Relaxed point defects in CsNdTeSe (R3m)

Each is one defect in a periodic cell, named by the atoms that it adds and removes. Nearby atoms may have rearranged, and its site needn't be the most stable one. Unless it was free, the lattice is the bulk crystal's, which may come from another functional.

Te in place of one Nd atom (Cs12Nd11Se12Te13, charge -4, atomic moments summing to 0.5 μB), relaxed in r2SCAN:
48
Lattice="-9.0291 2.6065 -8.6881 -2.2573 -9.1227 -8.6881 -11.2864 1.3032 8.6881" pbc="T T T"
Nd -11.283 -3.942 -13.275
Te -6.734 -6.532 -11.519
Te -9.024 -2.679 -11.481
Te -11.264 -6.557 -11.434
Te -13.484 -2.62 -11.423
Cs -11.238 -0.975 -8.856
Cs -18.08 -5.233 -8.801
Cs -6.828 -1.413 -8.716
Cs -15.673 -1.263 -8.685
Cs -9.064 -5.286 -8.616
Cs -13.389 -5.292 -8.539
Cs -4.876 -5.137 -8.516
Se -10.989 -3.27 -6.536
Se -8.685 -7.97 -6.271
Se -20.311 -3.918 -6.163
Se -15.845 -3.89 -6.235
Se -4.477 -7.847 -6.091
Se -13.492 -0.022 -6.094
Se -8.962 0.105 -6.119
Se -6.769 -3.888 -6.015
Te -12.446 -5.811 -4.777
Nd -15.481 -6.486 -4.702
Nd -13.383 -2.86 -4.657
Nd -18.026 -2.647 -4.647
Nd -9.041 -2.604 -4.591
Nd -4.474 -2.584 -4.598
Nd -11.274 1.272 -4.622
Nd -6.704 1.299 -4.62
Nd -15.796 1.351 -4.623
Nd -6.856 -6.542 -4.533
Te -15.801 -1.36 -2.927
Te -2.173 -1.242 -2.88
Te -18.059 2.443 -2.76
Te -8.909 -5.13 -2.694
Te -11.267 -1.304 -2.746
Te -6.691 -1.253 -2.739
Te -13.489 2.572 -2.708
Te -13.979 -4.95 -2.27
Cs -13.844 -0.24 -0.181
Cs -13.456 -7.806 -0.082
Cs -4.319 -0.018 -0.064
Cs -11.268 -3.883 -0.046
Cs -8.975 0.037 0.079
Se -11.709 0.769 2.117
Se -8.982 -2.643 2.504
Se -15.822 1.27 2.528
Se -13.622 -2.726 2.566
Nd -11.236 -1.311 3.995

Cs in place of one Se atom (Cs13Nd12Se11Te12, charge +3), loosely relaxed in r2SCAN:
48
Lattice="-9.0291 2.6065 -8.6881 -2.2573 -9.1227 -8.6881 -11.2864 1.3032 8.6881" pbc="T T T"
Nd -11.735 -3.683 -13.019
Te -11.19 -6.459 -11.645
Te -6.893 -6.459 -11.636
Te -9.04 -2.743 -11.645
Cs -17.843 -5.362 -8.965
Cs -9.044 -5.219 -8.774
Cs -11.256 -1.315 -8.778
Cs -13.517 -5.238 -8.742
Cs -15.902 -1.368 -8.556
Se -9.061 -7.808 -6.196
Se -4.446 -7.733 -6.187
Cs -20.234 -3.903 -6.209
Se -11.296 -3.941 -6.196
Se -6.805 -3.928 -6.203
Se -13.508 0.02 -6.199
Se -8.916 0.018 -6.183
Se -15.87 -3.858 -6.088
Nd -11.222 1.34 -4.762
Nd -15.826 -6.505 -4.65
Nd -6.87 -6.513 -4.709
Nd -9.078 -2.696 -4.71
Nd -13.428 -2.578 -4.688
Nd -4.537 -2.619 -4.75
Nd -15.718 1.391 -4.689
Nd -11.334 -6.542 -4.636
Nd -17.583 -2.33 -4.259
Nd -6.803 0.791 -4.311
Te -2.327 -1.344 -2.876
Te -11.222 -1.216 -2.887
Te -13.434 2.616 -2.887
Te -13.576 -5.184 -2.822
Te -9.066 -5.235 -2.814
Te -18.053 2.565 -2.822
Te -4.788 -5.085 -2.666
Te -6.802 -1.62 -2.658
Te -15.48 -1.116 -2.63
Cs -11.311 -3.655 -0.267
Cs -0.186 -0.101 -0.269
Cs -15.85 -3.922 -0.081
Cs -18.095 -0.033 -0.081
Cs -9.039 0.034 -0.052
Cs -4.51 0.03 -0.088
Cs -13.403 0.087 0.042
Se -13.569 -2.708 2.537
Se -15.908 1.341 2.543
Se -9.013 -2.687 2.6
Se -11.304 1.294 2.556
Nd -11.289 -1.33 4.035

Cs in place of one Te atom (Cs13Nd12Se12Te11, charge +3), relaxed in r2SCAN:
48
Lattice="-9.0291 2.6065 -8.6881 -2.2573 -9.1227 -8.6881 -11.2864 1.3032 8.6881" pbc="T T T"
Nd -11.269 -3.516 -13.673
Te -6.946 -6.572 -11.5
Cs -11.296 -6.509 -11.478
Te -13.417 -2.713 -11.513
Te -9.167 -2.725 -11.502
Cs -18.009 -5.188 -8.789
Cs -4.576 -5.235 -8.775
Cs -6.825 -1.341 -8.774
Cs -11.258 -1.301 -8.736
Cs -13.698 -5.12 -8.52
Cs -8.88 -5.127 -8.512
Se -13.759 -0.122 -6.283
Se -9.009 -7.832 -6.128
Se -20.415 -3.965 -6.071
Se -15.845 -3.928 -6.09
Se -11.288 -3.884 -6.128
Se -6.732 -3.885 -6.084
Se -4.397 -7.879 -6.043
Se -9.025 0.133 -6.042
Nd -11.644 1.099 -4.981
Nd -6.426 1.125 -4.981
Nd -15.73 -6.52 -4.57
Nd -11.245 -6.49 -4.614
Nd -6.739 -6.529 -4.625
Nd -13.599 -2.665 -4.585
Nd -18.101 -2.629 -4.609
Nd -9.025 -2.566 -4.624
Nd -4.508 -2.601 -4.565
Nd -15.88 1.287 -4.585
Te -13.526 -5.211 -2.75
Te -8.989 -5.187 -2.816
Te -15.843 -1.327 -2.779
Te -2.249 -1.298 -2.755
Te -11.246 -1.146 -2.844
Te -6.797 -1.138 -2.822
Te -13.39 2.568 -2.844
Te -18.048 2.623 -2.749
Cs -13.5 0.03 -0.155
Cs -11.242 -3.877 -0.102
Cs -6.813 -3.933 -0.128
Cs -4.499 0.027 -0.048
Cs -9.025 -0.174 0.165
Se -13.537 -2.374 2.411
Se -15.601 1.196 2.413
Se -9.067 -2.632 2.597
Se -11.262 1.32 2.57
Nd -11.254 -1.236 4.117
Cs -11.283 1.307 8.652

Cs in place of one Nd atom (Cs13Nd11Se12Te12, charge -2), relaxed in r2SCAN:
48
Lattice="-9.0291 2.6065 -8.6881 -2.2573 -9.1227 -8.6881 -11.2864 1.3032 8.6881" pbc="T T T"
Nd -11.279 -3.923 -13.305
Te -6.816 -6.501 -11.479
Te -9.034 -2.659 -11.48
Te -11.294 -6.523 -11.427
Te -13.477 -2.605 -11.445
Cs -18.086 -5.217 -8.78
Cs -11.228 -1.138 -8.771
Cs -13.524 -5.212 -8.656
Cs -9.067 -5.238 -8.65
Cs -4.64 -5.2 -8.67
Cs -6.821 -1.424 -8.67
Cs -15.661 -1.224 -8.666
Se -8.627 -8.021 -6.293
Se -11.258 -3.466 -6.294
Se -20.314 -3.911 -6.166
Se -15.809 -3.901 -6.176
Se -4.457 -7.837 -6.125
Se -6.783 -3.919 -6.097
Se -13.508 0.018 -6.095
Se -9.013 0.055 -6.124
Cs -11.282 -6.517 -4.834
Nd -15.807 -6.518 -4.658
Nd -6.762 -6.537 -4.586
Nd -18.064 -2.614 -4.648
Nd -13.527 -2.603 -4.614
Nd -9.041 -2.592 -4.586
Nd -4.52 -2.614 -4.616
Nd -15.785 1.311 -4.615
Nd -11.269 1.311 -4.609
Nd -6.777 1.313 -4.616
Te -15.84 -1.329 -2.816
Te -6.734 -1.252 -2.76
Te -2.248 -1.299 -2.839
Te -13.771 -5.112 -2.698
Te -8.809 -5.089 -2.663
Te -11.282 -1.276 -2.735
Te -18.081 2.355 -2.699
Te -13.517 2.592 -2.737
Cs -13.496 -7.794 -0.096
Cs -11.302 -3.937 -0.092
Cs -13.736 -0.113 -0.095
Cs -4.339 -0.035 -0.084
Cs -9.017 0.012 0.032
Se -11.677 1.075 2.356
Se -13.591 -2.67 2.546
Se -9.024 -2.623 2.513
Se -15.878 1.29 2.547
Nd -11.288 -1.313 4.031

Nd in place of one Se atom (Cs12Nd13Se11Te12, charge +1, atomic moments summing to 1.9 μB), relaxed in r2SCAN:
48
Lattice="-9.0291 2.6065 -8.6881 -2.2573 -9.1227 -8.6881 -11.2864 1.3032 8.6881" pbc="T T T"
Nd -9.076 -5.226 -13.707
Nd -11.764 -3.635 -13.266
Te -11.202 -6.47 -11.651
Te -6.876 -6.459 -11.661
Te -9.026 -2.725 -11.65
Te -13.76 -2.534 -11.33
Cs -17.991 -5.276 -8.774
Cs -13.468 -5.254 -8.78
Cs -9.026 -5.214 -8.793
Cs -11.277 -1.34 -8.797
Cs -15.903 -1.365 -8.603
Se -9.061 -7.796 -6.169
Se -4.612 -7.793 -6.207
Se -11.28 -3.95 -6.168
Se -15.683 -3.916 -6.159
Se -6.794 -3.925 -6.159
Se -9.05 -0.098 -6.207
Se -13.522 0.011 -6.177
Nd -15.798 -6.518 -4.652
Nd -6.866 -6.509 -4.651
Nd -4.538 -2.624 -4.654
Nd -11.265 1.315 -4.706
Nd -11.317 -6.536 -4.614
Nd -9.068 -2.695 -4.65
Nd -13.435 -2.591 -4.644
Nd -17.571 -2.33 -4.576
Nd -6.768 0.749 -4.579
Nd -15.732 1.388 -4.645
Te -13.568 -5.202 -2.801
Te -9.081 -5.246 -2.778
Te -2.277 -1.315 -2.827
Te -11.234 -1.249 -2.827
Te -18.06 2.576 -2.802
Te -13.47 2.621 -2.827
Te -15.573 -1.173 -2.656
Te -6.814 -1.529 -2.639
Cs -15.871 -3.911 -0.115
Cs -11.305 -3.818 -0.088
Cs -18.09 -0.061 -0.115
Cs -4.543 0.024 -0.111
Cs -9.026 0.083 -0.092
Cs -13.404 0.079 -0.009
Se -13.595 -2.544 2.498
Se -8.974 -2.507 2.531
Se -15.771 1.223 2.495
Se -11.288 1.299 2.55
Nd -11.286 -1.305 4.038
Cs -11.33 1.277 8.59

Nd in place of one Se atom (Cs12Nd13Se11Te12, charge +3, atomic moments summing to 0.9 μB), loosely relaxed in r2SCAN:
48
Lattice="-9.0291 2.6065 -8.6881 -2.2573 -9.1227 -8.6881 -11.2864 1.3032 8.6881" pbc="T T T"
Nd -8.876 -5.145 -13.642
Nd -11.854 -3.672 -13.261
Te -11.116 -6.416 -11.81
Te -6.882 -6.48 -11.722
Te -9.052 -2.729 -11.734
Cs -17.992 -5.289 -8.836
Cs -13.49 -5.225 -8.797
Cs -9.032 -5.212 -8.774
Cs -11.31 -1.321 -8.817
Cs -15.92 -1.377 -8.609
Se -9.083 -7.792 -6.218
Se -4.645 -7.79 -6.225
Se -11.293 -3.969 -6.215
Se -6.79 -3.917 -6.199
Se -9.075 -0.132 -6.222
Se -13.539 0 -6.196
Se -15.77 -3.857 -6.104
Nd -11.305 1.293 -4.768
Nd -15.753 -6.532 -4.694
Nd -6.916 -6.499 -4.696
Nd -9.09 -2.741 -4.691
Nd -13.382 -2.607 -4.678
Nd -4.523 -2.608 -4.728
Nd -15.715 1.448 -4.682
Nd -11.315 -6.533 -4.626
Nd -6.855 0.687 -4.571
Nd -17.429 -2.237 -4.373
Te -2.271 -1.32 -2.88
Te -11.218 -1.237 -2.853
Te -13.449 2.637 -2.856
Te -9.091 -5.251 -2.785
Te -13.585 -5.202 -2.826
Te -18.068 2.562 -2.831
Te -4.772 -5.114 -2.7
Te -6.817 -1.579 -2.693
Te -15.448 -1.095 -2.636
Cs -15.853 -3.925 -0.106
Cs -11.316 -3.818 -0.147
Cs -18.098 -0.032 -0.105
Cs -4.537 -0.017 -0.127
Cs -9.011 0.053 -0.111
Cs -13.385 0.096 0.007
Se -13.583 -2.622 2.503
Se -15.835 1.282 2.503
Se -11.273 1.311 2.507
Se -8.962 -2.602 2.578
Nd -11.272 -1.257 3.99
Cs -11.336 1.273 8.589

Nd in place of one Se atom (Cs12Nd13Se11Te12, charge +5), loosely relaxed in r2SCAN:
48
Lattice="-9.0291 2.6065 -8.6881 -2.2573 -9.1227 -8.6881 -11.2864 1.3032 8.6881" pbc="T T T"
Nd -8.987 -5.191 -13.345
Nd -11.968 -3.599 -13.18
Te -11.15 -6.44 -11.778
Te -6.904 -6.448 -11.726
Te -9.035 -2.756 -11.729
Cs -17.934 -5.314 -8.894
Cs -13.531 -5.202 -8.774
Cs -11.307 -1.307 -8.807
Cs -9.028 -5.214 -8.718
Cs -15.938 -1.38 -8.591
Se -9.088 -7.795 -6.232
Se -4.56 -7.767 -6.22
Se -11.293 -3.974 -6.232
Se -6.781 -3.917 -6.213
Se -9.005 -0.066 -6.223
Se -13.548 -0.003 -6.217
Se -15.786 -3.866 -6.11
Nd -4.507 -2.598 -4.776
Nd -11.343 1.268 -4.823
Nd -15.722 -6.538 -4.721
Nd -6.94 -6.502 -4.727
Nd -9.098 -2.758 -4.727
Nd -13.369 -2.608 -4.688
Nd -15.715 1.454 -4.688
Nd -11.312 -6.532 -4.624
Nd -6.841 0.553 -4.492
Nd -17.365 -2.206 -4.404
Te -2.286 -1.323 -2.907
Te -11.192 -1.214 -2.895
Te -13.418 2.64 -2.894
Te -13.6 -5.197 -2.836
Te -9.082 -5.244 -2.801
Te -18.069 2.55 -2.833
Te -4.838 -5.051 -2.681
Te -6.794 -1.668 -2.674
Te -15.415 -1.081 -2.637
Cs -11.311 -3.753 -0.209
Cs -15.831 -3.892 -0.1
Cs -18.058 -0.035 -0.097
Cs -9.012 0.005 -0.087
Cs -4.532 -0.019 -0.12
Cs -13.366 0.102 -0.003
Se -13.555 -2.676 2.521
Se -15.868 1.329 2.515
Se -11.27 1.313 2.502
Se -8.984 -2.615 2.577
Nd -11.263 -1.222 3.968
Cs -11.383 1.249 8.485

Nd in place of one Se atom (Cs12Nd13Se11Te12, charge -1, atomic moments summing to 1.1 μB), relaxed in r2SCAN:
48
Lattice="-9.0291 2.6065 -8.6881 -2.2573 -9.1227 -8.6881 -11.2864 1.3032 8.6881" pbc="T T T"
Nd -11.242 -3.892 -13.346
Te -6.907 -6.42 -11.613
Te -11.412 -6.493 -11.478
Te -13.531 -2.635 -11.504
Te -9.082 -2.483 -11.442
Cs -17.922 -5.344 -9.155
Cs -9.083 -5.143 -8.778
Cs -11.403 -1.3 -8.753
Cs -13.604 -5.165 -8.708
Cs -6.825 -1.226 -8.688
Cs -9.056 2.549 -8.726
Cs -15.905 -1.435 -8.627
Se -9.04 -7.753 -6.193
Se -4.489 -7.812 -6.19
Se -11.353 -3.908 -6.16
Se -6.821 -3.899 -6.174
Se -9.154 -0.113 -6.172
Se -13.601 -0.001 -6.186
Se -15.845 -3.898 -6.05
Nd -18.77 -4.796 -6.031
Nd -6.741 -6.482 -4.697
Nd -11.324 1.282 -4.676
Nd -15.804 1.389 -4.672
Nd -15.802 -6.516 -4.566
Nd -11.332 -6.497 -4.641
Nd -9.108 -2.657 -4.625
Nd -13.597 -2.584 -4.579
Nd -4.543 -2.591 -4.623
Nd -17.927 -2.232 -4.489
Nd -7.042 0.955 -4.396
Te -13.492 2.629 -2.879
Te -9.041 -5.241 -2.827
Te -11.317 -1.289 -2.781
Te -2.31 -1.308 -2.762
Te -18.105 2.638 -2.805
Te -13.541 -5.193 -2.731
Te -6.806 -1.555 -2.615
Te -15.702 -1.108 -2.648
Cs -15.887 -3.895 -0.106
Cs -9.064 0.058 -0.053
Cs -4.54 0.075 -0.092
Cs -11.272 -3.877 0.006
Cs -13.5 0.074 0.029
Se -13.573 -2.598 2.516
Se -9.05 -2.416 2.517
Se -11.338 1.356 2.546
Se -15.897 1.315 2.574
Nd -11.332 -1.253 4.059

Nd in place of one Se atom (Cs12Nd13Se11Te12, charge -3, atomic moments summing to 1 μB), relaxed in r2SCAN:
48
Lattice="-9.0291 2.6065 -8.6881 -2.2573 -9.1227 -8.6881 -11.2864 1.3032 8.6881" pbc="T T T"
Nd -11.225 -3.94 -13.311
Te -13.56 -2.618 -11.451
Te -11.313 -6.53 -11.428
Te -6.731 -6.536 -11.379
Te -9.027 -2.561 -11.384
Cs -17.839 -5.384 -8.817
Cs -13.519 -5.212 -8.703
Cs -9.024 -5.212 -8.717
Cs -15.881 -1.347 -8.664
Cs -11.339 -1.327 -8.708
Nd -20.224 -3.875 -6.825
Se -4.587 -7.836 -6.178
Se -15.76 -3.939 -6.161
Se -6.786 -3.919 -6.164
Se -9.079 -0.06 -6.178
Se -13.576 -0.022 -6.15
Se -9.047 -7.821 -6.134
Se -11.297 -3.926 -6.134
Nd -11.247 1.322 -4.663
Nd -15.836 -6.501 -4.602
Nd -11.289 -6.517 -4.609
Nd -6.752 -6.519 -4.608
Nd -18.059 -2.608 -4.561
Nd -13.58 -2.615 -4.604
Nd -9.019 -2.587 -4.607
Nd -4.531 -2.616 -4.609
Nd -15.826 1.275 -4.604
Nd -6.765 1.373 -4.623
Te -13.532 -5.217 -2.757
Te -9.057 -5.23 -2.751
Te -11.278 -1.261 -2.8
Te -6.785 -1.311 -2.762
Te -2.291 -1.324 -2.776
Te -18.055 2.616 -2.76
Te -13.496 2.59 -2.804
Te -15.756 -1.278 -2.707
Cs -11.32 -3.644 -0.114
Cs -0.183 -0.114 -0.08
Cs -15.745 -3.936 0.015
Cs -13.512 0.015 0.004
Cs -9.016 0.021 -0.015
Cs -4.561 -0.034 -0.02
Cs -18.049 0.058 0.016
Se -9.03 -2.554 2.527
Se -11.298 1.296 2.545
Se -13.561 -2.554 2.559
Se -15.761 1.263 2.557
Nd -11.29 -1.339 4.086

Nd in place of one Se atom (Cs12Nd13Se11Te12, charge +2, atomic moments summing to 1.4 μB), loosely relaxed in r2SCAN:
48
Lattice="-9.0291 2.6065 -8.6881 -2.2573 -9.1227 -8.6881 -11.2864 1.3032 8.6881" pbc="T T T"
Nd -9.121 -5.266 -13.733
Nd -11.775 -3.631 -13.199
Te -11.198 -6.468 -11.683
Te -6.899 -6.438 -11.72
Te -9.025 -2.754 -11.721
Cs -17.981 -5.282 -8.789
Cs -13.489 -5.24 -8.765
Cs -9.026 -5.214 -8.76
Cs -11.268 -1.329 -8.79
Cs -15.921 -1.374 -8.579
Se -9.067 -7.795 -6.189
Se -4.583 -7.777 -6.184
Se -11.283 -3.957 -6.19
Se -6.789 -3.92 -6.166
Se -9.024 -0.082 -6.184
Se -13.525 0.009 -6.188
Se -15.714 -3.892 -6.124
Nd -15.78 -6.524 -4.671
Nd -6.888 -6.509 -4.664
Nd -9.081 -2.713 -4.664
Nd -13.409 -2.596 -4.655
Nd -4.525 -2.615 -4.682
Nd -11.286 1.302 -4.732
Nd -15.724 1.412 -4.655
Nd -11.311 -6.533 -4.613
Nd -17.558 -2.318 -4.482
Nd -6.772 0.737 -4.51
Te -13.576 -5.204 -2.808
Te -9.08 -5.245 -2.772
Te -2.27 -1.315 -2.836
Te -11.224 -1.243 -2.831
Te -18.065 2.569 -2.807
Te -13.46 2.629 -2.833
Te -4.752 -5.12 -2.66
Te -6.81 -1.558 -2.659
Te -15.541 -1.155 -2.669
Cs -15.852 -3.914 -0.096
Cs -11.306 -3.809 -0.101
Cs -18.084 -0.045 -0.096
Cs -4.528 0.025 -0.102
Cs -9.024 0.058 -0.078
Cs -13.403 0.081 0.002
Se -13.595 -2.574 2.517
Se -15.797 1.24 2.517
Se -11.281 1.305 2.537
Se -8.968 -2.542 2.563
Nd -11.279 -1.283 4.016
Cs -11.345 1.269 8.566

Nd in place of one Se atom (Cs12Nd13Se11Te12, charge +4, atomic moments summing to 0.6 μB), loosely relaxed in r2SCAN:
48
Lattice="-9.0291 2.6065 -8.6881 -2.2573 -9.1227 -8.6881 -11.2864 1.3032 8.6881" pbc="T T T"
Nd -11.714 -3.651 -13.415
Te -11.009 -6.387 -12.012
Te -8.992 -2.922 -11.974
Te -6.6 -6.61 -11.117
Cs -17.958 -5.392 -8.962
Cs -11.361 -1.43 -8.876
Cs -13.461 -5.25 -8.846
Cs -9.067 -5.125 -8.782
Cs -15.844 -1.564 -8.592
Se -9.266 -0.265 -6.368
Se -4.588 -7.761 -6.302
Se -9.074 -7.703 -6.24
Se -11.444 -3.983 -6.204
Se -6.803 -3.832 -6.199
Se -13.597 -0.052 -6.18
Se -16.318 -3.953 -5.99
Nd -11.35 1.323 -4.861
Nd -6.863 -6.463 -4.774
Nd -19.264 -4.57 -4.809
Nd -9.201 -2.879 -4.72
Nd -4.575 -2.566 -4.661
Nd -15.675 1.57 -4.697
Nd -11.346 -6.541 -4.629
Nd -13.439 -2.541 -4.57
Nd -15.755 -6.523 -4.507
Nd -17.499 -1.818 -4.476
Nd -7.276 0.389 -4.517
Te -2.283 -1.377 -2.856
Te -11.183 -1.18 -2.892
Te -13.374 2.702 -2.9
Te -9.079 -5.322 -2.8
Te -4.664 -5.163 -2.818
Te -13.535 -5.148 -2.786
Te -18.096 2.539 -2.845
Te -6.881 -1.775 -2.594
Te -15.425 -0.976 -2.599
Cs -11.219 -3.725 -0.144
Cs -18.104 -0.033 -0.119
Cs -8.985 0.206 -0.142
Cs -15.718 -3.724 -0.033
Cs -4.605 -0.206 -0.045
Cs -13.351 0.186 0.016
Se -8.918 -2.304 2.404
Se -13.604 -2.484 2.481
Se -11.341 1.369 2.56
Se -16.07 1.672 2.729
Nd -11.299 -1.233 3.951
Cs -11.394 1.268 8.534

Nd in place of one Se atom (Cs12Nd13Se11Te12, charge -2, atomic moments summing to 2.3 μB), loosely relaxed in r2SCAN:
48
Lattice="-9.0291 2.6065 -8.6881 -2.2573 -9.1227 -8.6881 -11.2864 1.3032 8.6881" pbc="T T T"
Nd -11.26 -3.912 -13.352
Te -11.29 -6.516 -11.488
Te -6.759 -6.512 -11.45
Te -13.563 -2.612 -11.438
Te -9.017 -2.597 -11.444
Cs -17.819 -5.358 -8.763
Cs -13.508 -5.217 -8.703
Cs -9.018 -5.206 -8.71
Cs -15.873 -1.346 -8.671
Cs -11.33 -1.344 -8.696
Nd -20.315 -3.913 -6.925
Se -4.593 -7.844 -6.161
Se -6.79 -3.924 -6.151
Se -9.086 -0.062 -6.162
Se -9.041 -7.818 -6.134
Se -15.734 -3.957 -6.127
Se -11.291 -3.925 -6.133
Se -13.578 -0.024 -6.15
Nd -11.261 1.316 -4.657
Nd -6.76 1.326 -4.663
Nd -15.811 -6.515 -4.59
Nd -11.278 -6.513 -4.594
Nd -6.755 -6.514 -4.603
Nd -18.074 -2.617 -4.643
Nd -13.567 -2.611 -4.594
Nd -9.017 -2.595 -4.604
Nd -4.533 -2.62 -4.613
Nd -15.816 1.287 -4.593
Te -11.277 -1.265 -2.796
Te -6.788 -1.318 -2.752
Te -2.302 -1.329 -2.771
Te -13.501 2.593 -2.796
Te -13.519 -5.22 -2.717
Te -9.048 -5.225 -2.733
Te -15.787 -1.29 -2.73
Te -18.048 2.633 -2.715
Cs -11.289 -3.63 -0.072
Cs -0.229 -0.137 -0.098
Cs -15.755 -3.927 0.023
Cs -13.509 0.018 0.008
Cs -9.015 0.033 -0.013
Cs -4.571 -0.02 -0.006
Cs -18.047 0.051 0.021
Se -13.543 -2.528 2.548
Se -15.73 1.258 2.55
Se -9.031 -2.531 2.559
Se -11.279 1.302 2.582
Nd -11.286 -1.316 4.103

Nd in place of one Te atom (Cs12Nd13Se12Te11, charge +1, atomic moments summing to 1.1 μB), loosely relaxed in r2SCAN:
48
Lattice="-9.0291 2.6065 -8.6881 -2.2573 -9.1227 -8.6881 -11.2864 1.3032 8.6881" pbc="T T T"
Nd -11.287 -3.852 -13.869
Te -13.384 -2.765 -11.542
Te -9.209 -2.809 -11.511
Te -6.961 -6.517 -11.445
Nd -11.366 -5.231 -11.168
Cs -17.972 -5.275 -8.788
Cs -6.814 -1.379 -8.754
Cs -11.288 -1.356 -8.694
Cs -13.771 -5.203 -8.387
Cs -8.802 -5.236 -8.424
Se -4.617 -7.856 -6.354
Se -20.212 -3.95 -6.347
Se -9.014 -0.046 -6.196
Se -9.03 -7.855 -6.075
Se -11.295 -3.948 -6.077
Se -6.735 -3.905 -6.062
Se -13.525 -0.013 -6.126
Se -15.829 -3.919 -6.031
Nd -11.244 1.3 -4.775
Nd -6.796 1.306 -4.751
Nd -6.729 -6.565 -4.635
Nd -18.097 -2.631 -4.636
Nd -9.017 -2.607 -4.574
Nd -4.487 -2.616 -4.612
Nd -15.777 1.273 -4.584
Nd -15.844 -6.539 -4.526
Nd -11.284 -6.549 -4.542
Nd -13.527 -2.599 -4.549
Te -8.97 -5.243 -2.775
Te -15.829 -1.321 -2.767
Te -6.776 -1.255 -2.803
Te -11.247 -1.217 -2.793
Te -18.042 2.539 -2.757
Te -13.325 2.611 -2.787
Te -13.559 -5.216 -2.741
Te -2.269 -1.366 -2.74
Cs -15.859 -3.879 -0.103
Cs -6.728 -3.932 -0.059
Cs -11.217 -3.848 -0.108
Cs -4.595 -0.055 -0.081
Cs -13.541 0.062 -0.082
Cs -9.051 0 0.018
Se -13.53 -2.425 2.399
Se -9.013 -2.617 2.59
Se -15.815 1.313 2.57
Se -11.318 1.291 2.646
Nd -11.303 -1.342 4.084
Cs -11.273 1.239 8.586

Nd in place of one Te atom (Cs12Nd13Se12Te11, charge +3, atomic moments summing to 0.8 μB), relaxed in r2SCAN:
48
Lattice="-9.0291 2.6065 -8.6881 -2.2573 -9.1227 -8.6881 -11.2864 1.3032 8.6881" pbc="T T T"
Se -13.291 -5.355 -14.505
Nd -11.005 -3.565 -13.715
Nd -12.78 -5.645 -11.615
Te -13.39 -2.671 -11.549
Te -9.072 -2.661 -11.504
Te -6.84 -6.533 -11.441
Cs -11.235 -1.378 -8.751
Cs -17.994 -5.232 -8.74
Cs -9.012 -5.216 -8.692
Cs -13.677 -5.12 -8.276
Se -13.704 -0.177 -6.275
Se -20.23 -3.94 -6.187
Se -8.951 -0.066 -6.175
Se -8.983 -7.862 -6.141
Se -11.266 -3.931 -6.085
Se -6.71 -3.935 -6.14
Se -15.813 -3.942 -6.04
Nd -11.43 0.896 -5.01
Nd -6.853 -6.474 -4.717
Nd -4.49 -2.527 -4.65
Nd -15.858 1.223 -4.668
Nd -6.689 1.267 -4.687
Nd -11.247 -6.538 -4.586
Nd -18.03 -2.624 -4.59
Nd -8.975 -2.635 -4.626
Nd -15.786 -6.536 -4.515
Nd -13.56 -2.692 -4.537
Te -13.399 2.526 -2.857
Te -8.948 -5.257 -2.797
Te -2.242 -1.357 -2.759
Te -15.778 -1.299 -2.767
Te -6.747 -1.281 -2.799
Te -11.221 -1.247 -2.812
Te -17.981 2.577 -2.767
Te -13.494 -5.258 -2.725
Cs -6.805 -3.974 -0.096
Cs -15.793 -3.928 -0.064
Cs -11.176 -3.877 -0.112
Cs -18.036 -0.049 -0.066
Cs -4.48 -0.017 -0.053
Cs -13.512 0.074 -0.074
Cs -8.988 -0.029 -0.004
Cs -20.258 3.852 -0.036
Se -13.488 -2.369 2.399
Se -9.036 -2.632 2.559
Se -15.781 1.338 2.56
Se -11.262 1.332 2.596
Nd -11.217 -1.226 4.09

Nd in place of one Te atom (Cs12Nd13Se12Te11, charge +5), loosely relaxed in r2SCAN:
48
Lattice="-9.0291 2.6065 -8.6881 -2.2573 -9.1227 -8.6881 -11.2864 1.3032 8.6881" pbc="T T T"
Se -13.18 -5.373 -14.44
Nd -10.93 -3.426 -13.823
Nd -12.856 -5.492 -11.703
Te -9.173 -2.772 -11.473
Te -13.417 -2.652 -11.543
Te -6.888 -6.573 -11.43
Cs -17.979 -5.186 -8.732
Cs -11.236 -1.374 -8.721
Cs -8.946 -5.207 -8.592
Cs -13.66 -5.133 -8.25
Se -13.744 -0.216 -6.275
Se -20.261 -3.94 -6.154
Se -8.982 -7.882 -6.106
Se -11.264 -3.912 -6.052
Se -6.697 -3.908 -6.12
Se -8.979 0.018 -6.104
Se -15.811 -3.953 -6.01
Nd -11.531 0.818 -5.042
Nd -6.524 1.203 -4.819
Nd -6.941 -6.411 -4.711
Nd -4.478 -2.479 -4.661
Nd -11.256 -6.524 -4.563
Nd -8.973 -2.593 -4.619
Nd -15.923 1.197 -4.648
Nd -15.751 -6.528 -4.475
Nd -18.021 -2.656 -4.548
Nd -13.578 -2.716 -4.506
Te -8.954 -5.215 -2.79
Te -11.208 -1.172 -2.8
Te -6.746 -1.22 -2.816
Te -13.324 2.582 -2.832
Te -13.484 -5.256 -2.691
Te -2.257 -1.368 -2.73
Te -15.786 -1.291 -2.744
Te -17.964 2.584 -2.738
Cs -6.842 -3.96 -0.07
Cs -15.805 -3.916 -0.07
Cs -11.172 -3.847 -0.111
Cs -18.078 -0.054 -0.07
Cs -13.498 0.109 -0.1
Cs -4.497 -0.032 -0.044
Cs -20.247 3.842 -0.045
Cs -8.995 -0.112 0.093
Se -13.461 -2.277 2.372
Se -15.68 1.306 2.489
Se -9.074 -2.655 2.616
Se -11.253 1.326 2.631
Nd -11.217 -1.188 4.147
